Relaxed structures from a DFT study of the reaction Sb(CH3)3(g) → Sb(CH3)2* + CH3* (dissociative adsorption; Sb(CH3)2 goes to the In atom and CH3 to the P atom) at the two atoms of one dimer (bare In and bare P) on clean InP(001)-2×4 with mixed dimers

They can include metastable forms and reference structures, such as a clean host or a free molecule. Learned potentials proposed many of the starting structures, and made any amorphous part.

A slab (C3H33In50P50Sb), relaxed in r2SCAN+rVV10 with the first 56 atoms held:
137
Lattice="16.6476 0 0 0 16.6476 0 0 0 27.5" pbc="T T F"
H 0.994 0 6
H 3.168 0 6
H 7.33 0 6
H 9.317 0 6
H 11.492 0 6
H 15.654 0 6
H 3.168 4.162 6
H 5.155 4.162 6
H 7.33 4.162 6
H 11.492 4.162 6
H 13.479 4.162 6
H 15.654 4.162 6
H 0.994 8.324 6
H 3.168 8.324 6
H 7.33 8.324 6
H 9.317 8.324 6
H 11.492 8.324 6
H 15.654 8.324 6
H 3.168 12.486 6
H 5.155 12.486 6
H 7.33 12.486 6
H 11.492 12.486 6
H 13.479 12.486 6
H 15.654 12.486 6
P 2.081 0 6.929
P 6.243 0 6.929
P 10.405 0 6.929
P 14.567 0 6.929
P 2.081 4.162 6.929
P 6.243 4.162 6.929
P 10.405 4.162 6.929
P 14.567 4.162 6.929
P 2.081 8.324 6.929
P 6.243 8.324 6.929
P 10.405 8.324 6.929
P 14.567 8.324 6.929
P 2.081 12.486 6.929
P 6.243 12.486 6.929
P 10.405 12.486 6.929
P 14.567 12.486 6.929
In 2.081 2.081 8.4
In 6.243 2.081 8.4
In 10.405 2.081 8.4
In 14.567 2.081 8.4
In 2.081 6.243 8.4
In 6.243 6.243 8.4
In 10.405 6.243 8.4
In 14.567 6.243 8.4
In 2.081 10.405 8.4
In 6.243 10.405 8.4
In 10.405 10.405 8.4
In 14.567 10.405 8.4
In 2.081 14.567 8.4
In 6.243 14.567 8.4
In 10.405 14.567 8.4
In 14.567 14.567 8.4
P 4.173 2.07 9.848
P 12.514 2.067 9.847
P 8.342 6.199 9.832
P 4.171 10.396 9.843
P 12.515 10.392 9.844
P 8.342 14.519 9.834
P 0.023 2.117 9.928
P 8.343 2.143 9.866
P 0.023 6.207 9.946
P 4.172 6.252 9.858
P 12.516 6.259 9.859
P 0.023 10.433 9.928
P 8.343 10.468 9.869
P 0.023 14.529 9.946
P 4.174 14.57 9.863
P 12.515 14.578 9.863
In 8.376 8.313 11.245
In 8.377 16.638 11.237
In 4.226 0.007 11.303
In 12.641 0.011 11.309
In 4.208 4.152 11.324
In 12.512 4.153 11.315
In 4.207 8.337 11.3
In 12.651 8.339 11.307
In 4.215 12.466 11.332
In 12.504 12.469 11.322
In 0.05 0.009 11.415
In 8.411 4.198 11.388
In 0.05 8.329 11.428
In 8.41 12.52 11.399
In 0.091 4.151 11.506
In 0.091 12.468 11.499
P 10.5 8.261 12.646
P 6.301 8.257 12.695
P 6.32 16.576 12.715
P 10.488 16.581 12.659
P 6.315 4.21 12.825
P 6.316 12.521 12.845
P 2.181 0.058 12.93
P 14.555 4.113 12.946
P 10.458 4.21 12.868
P 2.18 8.371 12.938
P 14.559 12.418 12.943
P 10.456 12.523 12.885
P 14.627 0.055 12.991
P 2.212 4.116 13.007
P 14.624 8.368 12.997
P 2.207 12.419 13.005
In 3.213 14.587 13.929
In 13.567 14.567 13.929
In 13.524 6.25 13.956
In 3.263 6.271 13.956
In 3.439 2.057 14.117
In 13.346 2.074 14.118
In 3.45 10.361 14.133
In 13.337 10.379 14.131
In 6.466 2.028 14.166
In 10.315 2.002 14.158
In 6.494 10.327 14.172
In 10.293 10.304 14.167
In 6.107 6.286 14.419
In 10.679 6.317 14.408
In 6.028 14.588 14.446
In 10.749 14.623 14.431
In 8.383 15.769 15.469
In 8.392 7.372 15.67
P 8.393 1.666 15.823
P 8.395 9.956 15.847
H 9.185 4.041 18.457
H 7.422 4.104 18.493
Sb 8.393 6.627 18.493
C 8.329 4.531 18.918
H 10.959 6.746 19.338
H 5.849 6.907 19.368
C 10.047 7.182 19.742
C 6.792 7.284 19.761
H 10.14 8.266 19.75
H 6.768 8.372 19.77
H 8.344 4.381 19.997
H 9.876 6.814 20.753
H 6.951 6.906 20.77

A slab (C3H33In50P50Sb), relaxed in r2SCAN+rVV10 with the first 56 atoms held:
137
Lattice="16.6476 0 0 0 16.6476 0 0 0 27.5" pbc="T T F"
H 0.994 0 6
H 3.168 0 6
H 7.33 0 6
H 9.317 0 6
H 11.492 0 6
H 15.654 0 6
H 3.168 4.162 6
H 5.155 4.162 6
H 7.33 4.162 6
H 11.492 4.162 6
H 13.479 4.162 6
H 15.654 4.162 6
H 0.994 8.324 6
H 3.168 8.324 6
H 7.33 8.324 6
H 9.317 8.324 6
H 11.492 8.324 6
H 15.654 8.324 6
H 3.168 12.486 6
H 5.155 12.486 6
H 7.33 12.486 6
H 11.492 12.486 6
H 13.479 12.486 6
H 15.654 12.486 6
P 2.081 0 6.929
P 6.243 0 6.929
P 10.405 0 6.929
P 14.567 0 6.929
P 2.081 4.162 6.929
P 6.243 4.162 6.929
P 10.405 4.162 6.929
P 14.567 4.162 6.929
P 2.081 8.324 6.929
P 6.243 8.324 6.929
P 10.405 8.324 6.929
P 14.567 8.324 6.929
P 2.081 12.486 6.929
P 6.243 12.486 6.929
P 10.405 12.486 6.929
P 14.567 12.486 6.929
In 2.081 2.081 8.4
In 6.243 2.081 8.4
In 10.405 2.081 8.4
In 14.567 2.081 8.4
In 2.081 6.243 8.4
In 6.243 6.243 8.4
In 10.405 6.243 8.4
In 14.567 6.243 8.4
In 2.081 10.405 8.4
In 6.243 10.405 8.4
In 10.405 10.405 8.4
In 14.567 10.405 8.4
In 2.081 14.567 8.4
In 6.243 14.567 8.4
In 10.405 14.567 8.4
In 14.567 14.567 8.4
P 4.173 2.069 9.847
P 12.514 2.066 9.847
P 8.342 6.199 9.831
P 4.171 10.399 9.843
P 12.515 10.394 9.844
P 8.342 14.516 9.835
P 0.023 2.117 9.928
P 8.343 2.141 9.865
P 0.023 6.207 9.945
P 4.172 6.253 9.857
P 12.516 6.26 9.858
P 0.023 10.434 9.927
P 8.343 10.471 9.869
P 0.023 14.529 9.946
P 4.174 14.57 9.864
P 12.514 14.576 9.864
In 8.376 8.315 11.243
In 8.377 16.636 11.237
In 4.226 0.007 11.303
In 12.639 0.01 11.309
In 4.207 4.152 11.322
In 12.513 4.153 11.313
In 4.207 8.339 11.298
In 12.652 8.34 11.305
In 4.218 12.467 11.335
In 12.502 12.469 11.325
In 0.049 0.009 11.416
In 8.411 4.197 11.386
In 0.049 8.329 11.427
In 8.41 12.521 11.404
In 0.091 4.151 11.505
In 0.091 12.468 11.501
P 10.5 8.262 12.642
P 6.302 8.259 12.691
P 6.32 16.575 12.716
P 10.487 16.577 12.661
P 6.314 4.207 12.821
P 2.181 0.058 12.93
P 14.556 4.115 12.945
P 10.458 4.207 12.863
P 2.18 8.371 12.937
P 14.558 12.417 12.944
P 6.317 12.517 12.853
P 10.454 12.519 12.894
P 14.626 0.053 12.991
P 2.212 4.118 13.006
P 14.625 8.367 12.996
P 2.208 12.42 13.006
In 3.213 14.587 13.933
In 13.569 14.566 13.935
In 3.264 6.272 13.955
In 13.521 6.251 13.955
In 3.436 2.058 14.114
In 13.35 2.075 14.114
In 3.45 10.359 14.132
In 13.336 10.377 14.131
In 6.462 2.028 14.165
In 10.324 2.001 14.155
In 6.494 10.319 14.181
In 10.291 10.296 14.174
In 6.11 6.286 14.41
In 10.674 6.316 14.401
In 6.028 14.59 14.449
In 10.75 14.623 14.436
In 8.384 15.768 15.478
In 8.388 7.373 15.68
P 8.396 1.671 15.819
P 8.395 9.951 15.864
H 7.014 3.85 17.612
H 10.093 4.039 17.666
Sb 8.416 6.033 18.311
C 6.882 4.545 18.443
H 5.902 5.014 18.38
C 10.095 4.721 18.516
H 11.02 5.296 18.521
H 6.983 4.007 19.385
H 10 4.152 19.44
C 8.327 6.807 20.317
H 7.411 7.379 20.444
H 9.182 7.456 20.494
H 8.344 5.971 21.015

A slab (C3H33In50P50Sb), relaxed in r2SCAN+rVV10 with the first 56 atoms held:
137
Lattice="16.6476 0 0 0 16.6476 0 0 0 27.5" pbc="T T F"
H 0.994 0 6
H 3.168 0 6
H 7.33 0 6
H 9.317 0 6
H 11.492 0 6
H 15.654 0 6
H 3.168 4.162 6
H 5.155 4.162 6
H 7.33 4.162 6
H 11.492 4.162 6
H 13.479 4.162 6
H 15.654 4.162 6
H 0.994 8.324 6
H 3.168 8.324 6
H 7.33 8.324 6
H 9.317 8.324 6
H 11.492 8.324 6
H 15.654 8.324 6
H 3.168 12.486 6
H 5.155 12.486 6
H 7.33 12.486 6
H 11.492 12.486 6
H 13.479 12.486 6
H 15.654 12.486 6
P 2.081 0 6.929
P 6.243 0 6.929
P 10.405 0 6.929
P 14.567 0 6.929
P 2.081 4.162 6.929
P 6.243 4.162 6.929
P 10.405 4.162 6.929
P 14.567 4.162 6.929
P 2.081 8.324 6.929
P 6.243 8.324 6.929
P 10.405 8.324 6.929
P 14.567 8.324 6.929
P 2.081 12.486 6.929
P 6.243 12.486 6.929
P 10.405 12.486 6.929
P 14.567 12.486 6.929
In 2.081 2.081 8.4
In 6.243 2.081 8.4
In 10.405 2.081 8.4
In 14.567 2.081 8.4
In 2.081 6.243 8.4
In 6.243 6.243 8.4
In 10.405 6.243 8.4
In 14.567 6.243 8.4
In 2.081 10.405 8.4
In 6.243 10.405 8.4
In 10.405 10.405 8.4
In 14.567 10.405 8.4
In 2.081 14.567 8.4
In 6.243 14.567 8.4
In 10.405 14.567 8.4
In 14.567 14.567 8.4
P 4.173 2.072 9.846
P 12.515 2.063 9.845
P 8.342 6.204 9.837
P 12.513 10.388 9.846
P 8.341 14.513 9.837
P 0.024 2.115 9.924
P 8.345 2.144 9.869
P 0.022 6.203 9.94
P 12.516 6.25 9.86
P 4.173 6.257 9.862
P 0.022 10.437 9.923
P 4.173 10.396 9.85
P 8.343 10.468 9.874
P 0.019 14.542 9.934
P 4.174 14.573 9.86
P 12.515 14.58 9.858
In 8.375 16.635 11.239
In 4.224 0.01 11.3
In 12.64 0.009 11.309
In 12.511 4.144 11.318
In 4.216 4.152 11.325
In 4.216 8.338 11.314
In 8.374 8.317 11.256
In 12.634 8.329 11.306
In 4.213 12.474 11.334
In 12.499 12.474 11.314
In 0.048 0.012 11.416
In 8.415 4.201 11.395
In 0.061 8.327 11.411
In 8.401 12.518 11.412
In 0.103 4.147 11.497
In 0.077 12.485 11.478
P 6.307 8.247 12.731
P 10.492 8.251 12.669
P 6.315 16.564 12.714
P 10.49 16.578 12.659
P 6.318 4.2 12.829
P 2.179 0.073 12.925
P 14.571 4.087 12.934
P 10.464 4.208 12.878
P 2.174 8.38 12.936
P 14.557 12.43 12.93
P 6.308 12.511 12.862
P 10.459 12.529 12.879
P 14.626 0.051 12.989
P 2.215 4.114 13.005
P 14.635 8.377 12.974
P 2.178 12.464 12.976
In 13.603 6.239 13.923
In 3.206 14.606 13.931
In 13.562 14.57 13.94
In 3.236 6.274 13.953
In 3.445 2.058 14.123
In 13.343 2.061 14.132
In 3.405 10.42 14.099
In 13.367 10.389 14.109
In 6.473 2.016 14.162
In 10.304 1.996 14.159
In 6.469 10.313 14.212
In 10.369 10.32 14.18
In 10.804 6.289 14.442
In 10.743 14.622 14.434
In 6.068 6.262 14.458
In 6.021 14.583 14.454
In 8.449 7.434 15.459
In 8.377 15.762 15.474
P 8.389 1.656 15.825
P 8.451 9.974 15.83
H 2.508 8.485 16.799
Sb 5.223 8.776 17.109
H 3.205 6.979 17.432
C 3.215 8.066 17.516
H 4.355 11.329 17.523
C 5 10.677 18.111
H 5.983 11.138 18.201
H 2.926 8.358 18.526
H 6.252 6.716 18.578
C 6.142 7.778 18.796
H 7.127 8.216 18.961
H 4.569 10.524 19.101
H 5.529 7.911 19.687
